Relaxed structures: VN on CdTe(001)

The contact is strained to fit the semiconductor's face, in one or more orientations, and the learned potential PET-MAD chose the terminations. DFT then relaxed each cell, with the semiconductor's middle held.

A periodic cell with two interfaces (Cd14N35Te18V35), relaxed in r2SCAN:
102
Lattice="4.6391 4.6391 0 -4.6391 4.6391 0 2.5078 1.1576 41.0006" pbc="T T T"
Cd -2.32 2.32 0
Cd 2.32 2.32 0
Te -2.32 4.639 1.64
Te 2.32 4.639 1.64
Cd 0 4.639 3.28
Cd 4.639 4.639 3.28
Te 0 2.32 4.92
Te 0 6.959 4.92
Cd 2.315 2.382 6.544
Cd 2.321 6.881 6.567
Te -2.303 4.646 8.074
Te 2.286 4.615 8.319
Cd 4.726 4.629 9.828
Cd -0.126 4.724 9.946
Te -0.272 2.333 11.525
Te 1.107 7.224 11.634
Te -1.93 6.484 11.731
N 5.163 5.053 14.338
N 1.502 3.268 14.413
N -1.299 4.149 14.432
N 2.422 6.009 14.376
V -0.243 2.317 14.522
V -2.262 5.95 14.464
N -0.393 6.911 14.521
V 1.472 7.702 14.481
V 3.261 4.277 14.589
V 0.567 5.116 14.627
V 5.209 5.256 16.331
V 1.438 3.019 16.418
V -1.523 4.227 16.414
N 3.314 4.188 16.45
V 2.256 6.034 16.419
N -0.487 2.349 16.505
N 0.503 4.97 16.477
N -2.178 6.038 16.512
V -0.162 6.902 16.482
N 1.448 7.963 16.532
N 5.193 5.051 18.448
V 0.502 5.191 18.4
N 1.485 3.301 18.497
N -1.305 4.182 18.549
N 2.421 6.026 18.501
N -0.478 6.975 18.497
V -0.292 2.321 18.55
V 3.411 4.279 18.611
V -2.409 6.017 18.604
V 1.422 7.721 18.651
V 1.388 3.07 20.501
N 0.567 5.067 20.499
V 5.182 5.299 20.464
V -0.23 6.985 20.494
N 4.129 6.979 20.538
N 3.321 4.196 20.557
N -2.164 6.022 20.577
V 2.188 6.121 20.564
N 1.493 8.038 20.578
V -1.182 4.236 20.728
V -0.447 2.531 22.5
V 0.422 4.952 22.534
N 5.132 5.218 22.549
N 2.332 6.067 22.548
N -0.4 6.898 22.526
V 1.322 7.91 22.53
N 1.479 3.282 22.58
V 3.439 4.143 22.624
N -1.462 4.233 22.712
V -2.276 6.133 22.665
N 3.138 4.239 24.578
V 5.046 4.915 24.592
N 0.505 5.227 24.61
N -2.294 6.087 24.641
N 4.216 6.919 24.584
V -0.425 7.142 24.588
N 1.494 7.948 24.58
V 1.196 3.326 24.686
V 2.384 6.245 24.679
V -1.219 4.15 24.811
V 3.334 4.206 26.476
V -2.231 6.157 26.479
V 0.411 5.013 26.598
N 5.097 5.187 26.559
N -0.437 6.996 26.601
V 4.121 7.041 26.623
V 1.314 8.005 26.626
N 1.435 3.302 26.697
N 2.338 6.05 26.654
N -1.45 4.254 26.81
Te 0.525 8.237 29.263
Te 0.223 5.357 29.544
Te 4.575 6.792 29.482
Cd -2.31 5.683 30.947
Cd 2.536 5.826 31.273
Te 2.545 3.39 32.725
Te 2.477 8.175 32.885
Cd 0.238 3.483 34.415
Cd 0.143 8.112 34.465
Te 0.188 5.797 36.08
Te 4.827 5.797 36.08
Cd -2.131 5.797 37.72
Cd 2.508 5.797 37.72
Te 2.508 3.477 39.36
Te 2.508 8.116 39.36
